Relaxed surfaces of Al8Ge (I4/mmm)

Miller indices refer to the conventional cell with roughly a = 8.7 Å, c = 3.9 Å. A slab's termination, or an adsorbate's site, needn't be the most stable one. Unless it was free, the lattice is the bulk crystal's, which may come from another functional.

A (001) slab (48 Al and 6 Ge atoms), relaxed in r2SCAN:
54
Lattice="8.4913 0 0 0 8.4913 0 0 0 23.9791" pbc="T T F"
Ge 0 0 7.049
Al 2.848 0 6.964
Al 5.644 0 6.964
Al 0 2.848 6.964
Al 2.836 2.836 6.987
Al 5.655 2.836 6.987
Al 0 5.644 6.964
Al 2.836 5.655 6.987
Al 5.655 5.655 6.987
Al 1.431 1.431 8.988
Al 4.246 1.392 8.99
Al 7.061 1.431 8.988
Al 1.392 4.246 8.99
Al 7.1 4.246 8.99
Al 1.431 7.061 8.988
Al 4.246 7.1 8.99
Al 7.061 7.061 8.988
Ge 4.246 4.246 9.077
Ge 0 0 10.976
Al 2.849 0 10.978
Al 5.642 0 10.978
Al 0 2.849 10.978
Al 2.808 2.808 10.989
Al 5.684 2.808 10.989
Al 0 5.642 10.978
Al 2.808 5.684 10.989
Al 5.684 5.684 10.989
Al 1.438 1.438 12.99
Al 4.246 1.397 13.001
Al 7.053 1.438 12.99
Al 1.397 4.246 13.001
Ge 4.246 4.246 13.004
Al 7.094 4.246 13.001
Al 1.438 7.053 12.99
Al 4.246 7.094 13.001
Al 7.053 7.053 12.99
Ge 0 0 14.902
Al 2.854 0 14.989
Al 5.637 0 14.989
Al 2.815 2.815 14.992
Al 5.676 2.815 14.992
Al 0 2.854 14.989
Al 0 5.637 14.989
Al 2.815 5.676 14.992
Al 5.676 5.676 14.992
Ge 4.246 4.246 16.93
Al 1.41 1.41 16.992
Al 4.246 1.398 17.015
Al 7.082 1.41 16.992
Al 1.398 4.246 17.015
Al 7.093 4.246 17.015
Al 1.41 7.082 16.992
Al 4.246 7.093 17.015
Al 7.082 7.082 16.992

A (301) slab (40 Al and 5 Ge atoms), relaxed in r2SCAN:
45
Lattice="8.5134 0 0 4.2788 7.36 0 0 0 23.2079" pbc="T T F"
Al 1.408 0.81 6.881
Al 4.232 0.78 6.913
Al 7.089 0.799 6.92
Ge 5.629 3.239 6.85
Al 2.802 3.266 6.913
Al 8.531 3.269 6.943
Al 4.254 5.727 6.92
Al 7.114 5.732 6.943
Al 9.943 5.721 6.91
Al 11.349 6.53 9.25
Ge 2.826 1.626 9.283
Al 5.69 1.63 9.261
Al 8.488 1.644 9.258
Al 4.269 4.1 9.261
Al 7.1 4.085 9.252
Al 9.933 4.106 9.269
Al 5.687 6.512 9.258
Al 8.542 6.524 9.269
Ge 0 0 11.604
Al 5.659 0.011 11.593
Al 4.277 2.461 11.622
Al 7.091 2.472 11.604
Al 9.939 2.473 11.615
Al 2.854 4.887 11.593
Al 5.701 4.888 11.604
Al 8.515 4.899 11.586
Al 7.133 7.349 11.615
Al 4.25 0.836 13.939
Al 7.105 0.848 13.95
Al 2.859 3.254 13.939
Al 8.523 3.26 13.947
Al 4.304 5.716 13.95
Al 7.102 5.73 13.947
Ge 9.967 5.734 13.925
Al 1.443 0.83 13.958
Al 5.692 3.275 13.956
Al 2.849 1.639 16.298
Al 5.678 1.628 16.265
Al 8.538 1.633 16.288
Al 4.261 4.091 16.265
Al 9.991 4.094 16.295
Al 11.384 6.55 16.327
Al 5.703 6.561 16.288
Al 8.56 6.58 16.295
Ge 7.163 4.121 16.358

A (101) slab (24 Al and 3 Ge atoms), relaxed in r2SCAN with the first 9 atoms held:
27
Lattice="6.3323 0 0 0.6392 6.3 0 0 0 23.6235" pbc="T T F"
Al 1.907 1.724 10.61
Al 6.332 3.792 10.596
Al 4.412 5.917 10.596
Al 5.693 1.353 11.823
Al 3.786 3.421 11.809
Al 1.921 5.528 11.823
Al 3.147 0.956 13.027
Al 1.268 3.034 13.027
Ge 5.693 5.145 13.027
Al 3.163 2.859 7.006
Al 5.103 0.779 7.058
Al 1.29 4.998 7.058
Al 2.565 0.383 8.128
Al 0.64 2.513 8.128
Al 5.053 4.566 8.074
Al 4.43 2.116 9.409
Al 2.552 4.194 9.409
Ge 6.914 6.248 9.486
Al 0.615 0.556 14.217
Al 5.046 2.651 14.218
Al 3.147 4.753 14.218
Al 4.406 0.199 15.536
Al 2.505 2.264 15.486
Al 0.643 4.363 15.536
Ge 4.447 4.018 16.541
Al 6.322 1.862 16.607
Al 2.49 6.101 16.607

A (211) slab (64 Al and 8 Ge atoms), relaxed in r2SCAN:
72
Lattice="8.5134 0 0 2.8525 12.3392 0 0 0 25" pbc="T T F"
Al 2.814 11.229 7.101
Ge 5.803 11.243 7.1
Al 8.6 11.244 7.201
Al 1.435 1.072 7.91
Al 4.287 1.114 7.933
Al 7.14 1.139 7.944
Al 2.888 7.244 7.934
Al 5.699 7.242 7.922
Al 8.568 7.253 7.924
Al 4.285 9.484 8.732
Al 2.869 3.277 8.753
Al 5.692 3.274 8.839
Al 8.577 3.282 8.791
Al 7.125 9.443 8.77
Al 9.982 9.461 8.795
Ge 7.153 5.477 9.509
Al 1.488 5.509 9.589
Al 4.271 5.522 9.641
Al 2.886 11.733 9.785
Al 5.703 11.731 9.78
Ge 8.584 11.748 9.866
Al 1.454 1.649 10.646
Al 2.876 7.832 10.625
Al 5.695 7.827 10.624
Al 8.53 7.836 10.637
Al 4.252 1.639 10.679
Al 7.118 1.661 10.702
Al 2.85 3.897 11.536
Al 4.3 10.044 11.529
Al 5.683 3.882 11.582
Al 8.525 3.883 11.577
Al 9.949 10.038 11.583
Al 7.101 10.055 11.569
Al 4.29 6.171 12.386
Al 7.087 6.175 12.419
Ge 9.915 6.198 12.417
Ge 2.877 12.311 12.583
Al 5.705 12.333 12.581
Al 8.502 12.338 12.614
Al 1.414 2.286 13.423
Al 4.257 2.288 13.418
Al 2.843 8.471 13.417
Al 5.691 8.454 13.431
Al 7.089 2.273 13.464
Al 8.492 8.465 13.471
Al 2.821 4.509 14.298
Al 5.688 4.531 14.321
Al 8.486 4.52 14.354
Al 4.262 10.672 14.363
Al 7.098 10.682 14.376
Al 9.916 10.677 14.375
Ge 4.208 6.761 15.134
Al 7.089 6.778 15.22
Al 9.906 6.776 15.215
Al 5.668 0.647 15.359
Al 8.451 0.66 15.411
Ge 2.786 0.693 15.491
Al 1.363 2.888 16.209
Al 4.247 2.896 16.161
Al 7.071 2.893 16.247
Al 2.811 9.048 16.205
Al 5.667 9.066 16.23
Al 8.508 9.025 16.268
Al 2.8 5.031 17.056
Al 5.652 5.056 17.067
Al 8.505 5.098 17.09
Al 4.224 11.256 17.076
Al 7.093 11.267 17.078
Al 9.905 11.265 17.066
Al 4.192 7.265 17.799
Ge 6.989 7.266 17.9
Al 9.978 7.28 17.899

A (321) slab (96 Al and 12 Ge atoms), relaxed in r2SCAN:
108
Lattice="11.7148 0 0 3.455 12.1843 0 0 0 26.115" pbc="T T F"
Al 8.933 4.232 7.135
Al 10.714 10.307 7.113
Ge 0.064 0.182 7.169
Al 9.014 0.125 7.703
Al 1.771 2.188 7.742
Al 10.67 6.241 7.697
Al 3.456 8.347 7.718
Al 6.266 4.323 7.797
Al 8.017 10.406 7.768
Al 12.454 8.374 8.184
Al 5.24 10.418 8.19
Al 10.684 2.383 8.26
Al 3.51 4.277 8.278
Al 6.292 0.301 8.445
Al 7.988 6.417 8.444
Ge 5.238 6.617 8.839
Ge 3.592 0.498 8.911
Al 7.96 2.396 8.948
Al 12.441 4.452 8.903
Al 9.688 8.499 8.964
Al 14.141 10.538 9.005
Al 2.425 6.548 9.579
Al 6.921 8.662 9.618
Al 0.681 0.487 9.724
Al 5.22 2.563 9.651
Al 11.437 10.588 9.724
Al 9.683 4.56 9.755
Al 11.43 6.708 10.31
Al 4.151 8.765 10.334
Al 9.656 0.626 10.362
Al 2.425 2.659 10.366
Al 6.912 4.639 10.434
Al 8.641 10.729 10.43
Al 11.39 2.759 10.98
Al 4.173 4.801 10.981
Al 13.133 8.829 10.985
Al 5.88 10.887 10.952
Ge 6.902 0.703 11.089
Ge 8.613 6.808 11.093
Al 1.385 4.869 11.644
Al 4.142 0.819 11.699
Al 8.618 2.87 11.719
Al 5.868 6.917 11.684
Al 10.34 8.951 11.7
Al 3.111 10.967 11.674
Al 3.128 7.006 12.285
Al 1.425 0.91 12.35
Al 5.853 2.961 12.399
Al 10.369 4.982 12.422
Al 7.577 9.075 12.386
Al 12.085 11.054 12.407
Al 3.143 3.118 12.99
Ge 12.114 7.16 13.042
Al 4.868 9.204 12.979
Ge 10.343 1.027 13.073
Al 7.599 5.068 13.125
Al 9.33 11.167 13.136
Al 12.088 3.205 13.693
Al 4.89 5.226 13.716
Al 13.827 9.316 13.708
Al 6.62 11.296 13.729
Al 7.614 1.181 13.83
Al 9.317 7.276 13.765
Al 4.875 1.27 14.431
Al 2.125 5.316 14.396
Al 6.601 7.368 14.416
Al 11.086 9.404 14.441
Al 3.857 11.42 14.415
Al 9.358 3.317 14.471
Ge 2.129 1.379 15.022
Ge 3.84 7.484 15.026
Al 6.57 3.385 15.134
Al 11.068 5.428 15.135
Al 12.779 11.542 15.13
Al 8.318 9.484 15.163
Al 3.83 3.547 15.681
Al 8.318 5.527 15.749
Al 5.556 9.641 15.685
Al 11.027 1.478 15.805
Al 12.801 7.56 15.753
Al 10.046 11.606 15.781
Al 1.059 3.626 16.36
Al 10.061 7.699 16.391
Al 14.476 9.783 16.391
Al 8.317 1.638 16.536
Al 5.522 5.624 16.464
Al 7.277 11.709 16.497
Al 11.771 9.833 17.11
Al 10.017 3.734 17.212
Al 2.782 5.791 17.167
Ge 7.15 7.689 17.204
Al 4.51 11.872 17.151
Ge 5.505 1.569 17.276
Al 2.755 1.769 17.671
Al 4.451 7.885 17.67
Al 7.233 3.909 17.837
Al 11.773 5.803 17.855
Al 8.958 9.953 17.925
Al 13.458 11.996 17.931
Al 4.476 3.864 18.318
Al 6.181 9.965 18.347
Al 11.787 1.946 18.418
Al 8.971 5.999 18.373
Al 13.443 8.061 18.412
Al 10.742 12.024 18.397
Ge 10.679 8.005 18.946
Al 1.809 3.955 18.98
Al 3.483 10.064 19.002

A (211) slab (32 Al and 4 Ge atoms), relaxed in r2SCAN:
36
Lattice="6.3323 0 0 -1.9175 8.2946 0 0 0 24.0557" pbc="T T F"
Al 1.74 1.896 7.033
Al 1.108 4.66 7.02
Al 0.458 7.432 7.03
Ge 6.177 0.072 7.875
Al 5.587 2.822 7.904
Al 4.987 5.535 7.923
Al 3.71 0.902 8.729
Al 3.101 3.674 8.691
Al 2.466 6.415 8.708
Al 0.607 4.558 9.739
Al -0.047 7.293 9.739
Al 1.238 1.772 9.751
Ge 5.023 2.672 10.629
Al 4.401 5.43 10.627
Al 3.763 8.161 10.63
Al 3.143 0.738 11.541
Al 2.494 3.513 11.526
Al 1.87 6.291 11.515
Al 0.627 1.606 12.541
Al 0.004 4.383 12.53
Al -0.646 7.159 12.515
Al 4.429 2.466 13.428
Ge 3.807 5.225 13.427
Al 3.149 8.03 13.426
Al 2.544 0.604 14.317
Al 1.891 3.339 14.316
Al 1.259 6.125 14.305
Al 0.031 1.481 15.347
Al -1.213 6.994 15.327
Al -0.604 4.222 15.365
Al 3.843 2.362 16.133
Al 3.243 5.075 16.152
Ge 2.653 7.825 16.181
Al 2.04 0.465 17.026
Al 1.389 3.236 17.035
Al 0.757 6 17.022
